Relaxed structures: C2/c Lu2SiO5(11-1) on Pnma Sr2Ge(010)

1 cell of Lu2SiO5(11-1) on 1 of Sr2Ge(010), with [1-10] along [100]; the film is strained by +4.5% and +2.3% in the plane and −3.2% along its normal. The learned potential PET-MAD placed the film on the substrate, for up to three pairs of terminations. DFT then relaxed up to 6 Å on each side of the interface, with the rest of the substrate held and the rest of the film rigid, and the same atoms of each slab alone.

The interface (18 Ge, 32 Lu, 80 O, 16 Si and 36 Sr atoms), relaxed in r2SCAN+rVV10:
182
Lattice="8.1103 0 0 0 9.5694 0 0 0 57.6" pbc="T T F"
Sr 3.07 1.145 6.962
Sr 7.131 3.635 6.968
Ge 6.091 0.848 7.588
Ge 2.037 3.926 7.59
Sr 3.805 6.455 7.679
Sr 7.86 7.894 7.684
Ge 6.12 5.75 9.834
Ge 2.062 8.599 9.843
Sr 0.199 1.669 9.91
Sr 4.257 3.108 9.911
Sr 1.163 5.498 10.036
Sr 5.213 8.852 10.036
Sr 2.823 0.753 12.547
Ge 6.054 0.974 12.547
Ge 1.999 3.81 12.547
Sr 6.878 4.032 12.547
Sr 3.904 6.461 12.547
Sr 7.96 7.893 12.547
Sr 0.151 1.677 15.117
Sr 4.206 3.108 15.117
Sr 1.232 5.537 15.117
Ge 6.111 5.759 15.117
Ge 2.056 8.595 15.117
Sr 5.287 8.817 15.117
Sr 2.823 0.753 17.688
Ge 6.054 0.974 17.688
Ge 1.999 3.81 17.688
Sr 6.878 4.032 17.688
Sr 3.904 6.461 17.688
Sr 7.96 7.893 17.688
Sr 0.151 1.677 20.258
Sr 4.206 3.108 20.258
Sr 1.232 5.537 20.258
Ge 6.111 5.759 20.258
Ge 2.056 8.595 20.258
Sr 5.287 8.817 20.258
Sr 2.823 0.753 22.828
Ge 6.054 0.974 22.828
Ge 1.999 3.81 22.828
Sr 6.878 4.032 22.828
Sr 3.904 6.461 22.828
Sr 7.96 7.893 22.828
Sr 0.106 1.646 25.346
Ge 2.063 8.6 25.308
Sr 4.192 2.975 25.365
Sr 5.303 8.686 25.403
Sr 1.212 5.633 25.521
Ge 6.115 5.628 25.499
Ge 5.817 1.305 27.487
Sr 2.705 0.394 27.965
Ge 2.115 3.51 27.968
Sr 7.183 4.047 28.091
Sr 4.06 5.851 28.092
Sr 7.214 8.596 28.869
O 5.443 4.474 29.833
O 1.534 8.662 29.901
Lu 4.972 2.278 29.999
O 3.6 6.815 30.389
O 6.101 0.325 30.632
Lu 1.874 4.003 30.698
Si 2.107 7.342 30.756
O 1.077 6.087 30.952
O 3.078 1.96 31.112
Lu 1.387 0.686 31.524
O 0.297 2.765 31.472
Lu 5.183 5.647 31.519
O 6.359 7.495 31.894
O 5.714 2.74 32.011
Si 6.178 9.143 32.054
O 3.391 4.521 32.219
O 2.017 8.053 32.246
Si 7.183 3.27 32.458
O 7.038 4.899 32.623
O 7.669 9.503 32.75
O 4.858 9.506 32.951
Lu 0.107 6.946 33.121
Lu 4.029 2.069 33.195
O 2.22 0.91 33.496
Si 3.039 5.002 33.76
O 7.505 2.68 33.93
O 1.462 5.303 33.96
O 3.962 6.353 33.973
Lu 3.16 8.496 33.991
Lu 0.382 0.859 34.63
O 3.619 3.743 34.614
O 1.182 8.279 34.81
O 7.192 6.519 34.985
O 4.749 1.47 35.183
Lu 7.981 4.372 35.227
Lu 5.213 6.318 35.849
O 4.468 8.458 35.755
O 6.948 9.533 35.832
O 0.964 2.567 35.908
Si 5.359 0.223 36.029
O 6.123 4.325 36.361
Lu 4.331 3.115 36.632
Lu 0.172 7.838 36.594
O 3.474 5.274 36.858
O 0.658 5.34 37.082
O 1.211 0.335 37.273
Si 1.065 1.955 37.411
O 4.97 0.707 37.55
O 6.362 6.99 37.551
Si 2.153 5.738 37.688
O 2.005 7.359 37.826
O 2.562 2.349 38.017
O 7.856 2.422 38.241
Lu 7 4.581 38.468
Lu 3.046 9.426 38.506
O 5.204 3.369 38.738
Si 5.971 7.47 39.073
O 2.254 5.124 39.19
Lu 6.118 1.375 39.253
O 4.38 7.725 39.264
O 6.859 8.804 39.352
Lu 3.346 3.318 39.869
O 6.581 6.223 39.919
O 4.123 1.157 40.089
O 2.018 8.964 40.299
O 7.669 3.898 40.47
Lu 2.791 6.8 40.514
O 7.388 1.317 41.042
O 1.758 2.392 41.119
Lu 0.023 8.747 41.136
O 3.884 4.996 41.195
Si 0.169 2.651 41.316
O 0.933 6.753 41.648
Lu 3.092 0.697 41.881
Lu 7.251 5.544 41.919
O 6.394 7.702 42.145
O 3.578 7.768 42.369
O 4.131 2.763 42.56
Si 3.985 4.384 42.698
O 7.89 3.135 42.837
O 1.172 9.418 42.838
Si 5.073 8.166 42.975
O 4.925 0.218 43.113
O 5.482 4.777 43.304
O 2.665 4.85 43.528
Lu 5.966 2.285 43.793
Lu 1.809 7.009 43.755
O 0.014 5.797 44.025
Si 0.78 0.329 44.36
Lu 0.928 3.804 44.54
O 5.174 7.553 44.477
O 7.3 0.584 44.551
O 1.668 1.663 44.639
Lu 6.266 5.747 45.156
O 1.391 8.651 45.206
O 7.043 3.586 45.376
O 4.949 1.797 45.592
O 2.565 6.382 45.731
Lu 5.761 9.251 45.85
O 2.191 3.771 46.365
O 4.691 4.799 46.423
Lu 2.967 1.651 46.522
Si 3.119 5.102 46.565
O 6.627 7.348 46.626
O 3.9 9.201 46.985
Lu 2.093 8.034 47.19
Lu 6.096 3.137 47.292
O 1.264 0.555 47.566
O 6.606 0.556 47.745
O 7.102 5.145 48.023
O 2.712 5.606 48.075
Si 6.91 6.769 48.119
O 4.274 2.202 48.167
Si 8.067 0.987 48.49
O 7.892 2.625 48.475
O 0.33 7.286 48.492
Lu 4.793 9.482 49.023
Lu 0.993 4.485 49.062
O 5.722 7.267 49.152
O 3.017 8.173 49.373
Si 3.862 2.692 49.737
O 2.289 3.031 49.702
Lu 3.845 6.016 49.791
O 0.029 0.217 49.907
O 4.685 4.084 49.958
Lu 1.172 8.009 50.266
O 4.305 1.33 50.495
O 1.778 5.95 50.573

The slab of Pnma Sr2Ge(010) alone (18 Ge and 36 Sr atoms), relaxed in r2SCAN+rVV10:
54
Lattice="8.1103 0 0 0 9.5694 0 0 0 34.56" pbc="T T F"
Sr 3.07 1.145 6.544
Sr 7.131 3.635 6.549
Ge 6.091 0.848 7.17
Ge 2.037 3.926 7.172
Sr 3.805 6.455 7.26
Sr 7.86 7.894 7.266
Ge 6.12 5.75 9.415
Ge 2.062 8.599 9.425
Sr 0.199 1.669 9.492
Sr 4.257 3.108 9.492
Sr 1.163 5.498 9.618
Sr 5.213 8.852 9.617
Sr 2.823 0.753 12.129
Ge 6.054 0.974 12.129
Ge 1.999 3.81 12.129
Sr 6.878 4.032 12.129
Sr 3.904 6.461 12.129
Sr 7.96 7.893 12.129
Sr 0.151 1.677 14.699
Sr 4.206 3.108 14.699
Sr 1.232 5.537 14.699
Ge 6.111 5.759 14.699
Ge 2.056 8.595 14.699
Sr 5.287 8.817 14.699
Sr 2.823 0.753 17.269
Ge 6.054 0.974 17.269
Ge 1.999 3.81 17.269
Sr 6.878 4.032 17.269
Sr 3.904 6.461 17.269
Sr 7.96 7.893 17.269
Sr 0.151 1.677 19.839
Sr 4.206 3.108 19.839
Sr 1.232 5.537 19.839
Ge 6.111 5.759 19.839
Ge 2.056 8.595 19.839
Sr 5.287 8.817 19.839
Sr 2.823 0.753 22.409
Ge 6.054 0.974 22.409
Ge 1.999 3.81 22.409
Sr 6.878 4.032 22.409
Sr 3.904 6.461 22.409
Sr 7.96 7.893 22.409
Sr 1.163 5.495 24.912
Sr 5.218 8.858 24.912
Sr 0.216 1.664 25.071
Sr 4.273 3.12 25.069
Ge 6.122 5.76 25.102
Ge 2.066 8.594 25.105
Sr 3.828 6.479 27.235
Sr 7.881 7.867 27.233
Ge 6.096 0.838 27.361
Ge 2.041 3.941 27.359
Sr 3.073 1.147 28.026
Sr 7.133 3.627 28.037

The strained slab of C2/c Lu2SiO5(11-1) alone (32 Lu, 80 O and 16 Si atoms), relaxed in r2SCAN+rVV10:
128
Lattice="8.1103 0 0 0 9.5694 0 0 0 34.56" pbc="T T F"
O 4.325 4.114 6.988
O 1.791 8.733 7.052
Lu 4.931 2.071 7.254
O 6.033 0.302 7.625
O 1.446 5.962 7.574
Lu 2.28 4.042 7.729
O 3.829 7.033 7.819
Si 2.253 7.366 7.801
O 3.094 1.901 8.149
O 0.397 2.797 8.356
Lu 1.342 0.581 8.52
Lu 5.11 5.597 8.474
O 5.77 2.769 9.023
Si 6.139 9.096 9.04
O 6.329 7.456 9.051
Si 7.306 3.299 9.381
O 3.389 4.479 9.427
O 1.848 7.858 9.367
O 7.109 4.925 9.459
O 7.615 9.541 9.758
O 4.827 9.518 9.965
Lu 0.015 6.943 10.228
Lu 4.008 2.03 10.318
O 2.213 0.864 10.524
O 7.613 2.732 10.872
Si 2.981 4.973 10.941
Lu 3.124 8.43 11.009
O 1.403 5.277 11.072
O 3.898 6.314 11.149
Lu 0.353 0.834 11.656
O 3.545 3.682 11.758
O 1.139 8.285 11.895
O 7.155 6.464 12.078
O 4.721 1.436 12.273
Lu 7.954 4.338 12.317
O 4.44 8.424 12.845
Lu 5.186 6.284 12.939
O 6.921 9.499 12.922
O 0.936 2.534 12.998
Si 5.331 0.189 13.119
O 6.096 4.291 13.451
Lu 4.304 3.081 13.722
Lu 0.145 7.804 13.684
O 3.447 5.24 13.947
O 0.631 5.306 14.172
O 1.184 0.301 14.363
Si 1.038 1.921 14.501
O 4.942 0.672 14.64
O 6.335 6.956 14.641
Si 2.126 5.704 14.777
O 1.977 7.325 14.916
O 2.534 2.314 15.107
O 7.828 2.388 15.331
Lu 6.972 4.547 15.558
Lu 3.019 9.392 15.596
O 5.177 3.335 15.828
Si 5.943 7.436 16.163
Lu 6.091 1.341 16.343
O 2.226 5.09 16.28
O 4.352 7.691 16.354
O 6.831 8.77 16.442
Lu 3.318 3.284 16.959
O 6.554 6.189 17.009
O 4.095 1.123 17.178
O 1.99 8.93 17.388
O 7.641 3.864 17.56
Lu 2.763 6.766 17.604
O 7.36 1.283 18.132
O 1.73 2.358 18.209
Lu 8.105 8.713 18.225
O 3.856 4.962 18.285
Si 0.141 2.617 18.406
O 0.905 6.719 18.738
Lu 3.065 0.663 18.971
Lu 7.224 5.51 19.009
O 6.366 7.668 19.234
O 3.551 7.734 19.459
O 4.104 2.729 19.65
Si 3.958 4.35 19.788
O 7.862 3.101 19.927
O 1.144 9.384 19.928
Si 5.046 8.132 20.064
O 4.897 0.184 20.203
O 5.454 4.743 20.394
O 2.638 4.816 20.618
Lu 1.782 6.975 20.845
Lu 5.939 2.251 20.883
O 8.097 5.763 21.115
Si 0.753 0.294 21.45
O 7.272 0.55 21.641
Lu 0.9 3.769 21.63
O 5.146 7.519 21.567
O 1.641 1.629 21.729
Lu 6.238 5.713 22.246
O 1.363 8.617 22.296
O 7.015 3.551 22.465
O 4.921 1.763 22.681
O 2.537 6.348 22.821
Lu 5.734 9.217 22.94
O 2.163 3.736 23.455
O 4.664 4.765 23.513
Lu 2.939 1.617 23.611
Si 3.091 5.068 23.654
O 6.6 7.314 23.716
O 3.873 9.167 24.075
Lu 2.065 8 24.279
Lu 6.068 3.103 24.382
O 1.237 0.521 24.655
O 6.578 0.522 24.834
O 7.074 5.111 25.113
O 2.684 5.572 25.165
Si 6.883 6.735 25.209
O 4.247 2.168 25.257
Si 8.039 0.953 25.58
O 7.864 2.591 25.564
O 0.302 7.252 25.582
Lu 4.765 9.448 26.113
Lu 0.965 4.451 26.151
O 5.694 7.233 26.241
O 2.99 8.139 26.463
Si 3.835 2.658 26.827
O 2.262 2.997 26.792
Lu 3.817 5.982 26.881
O 0.001 0.183 26.996
O 4.658 4.05 27.048
Lu 1.144 7.975 27.355
O 4.277 1.296 27.585
O 1.75 5.916 27.662
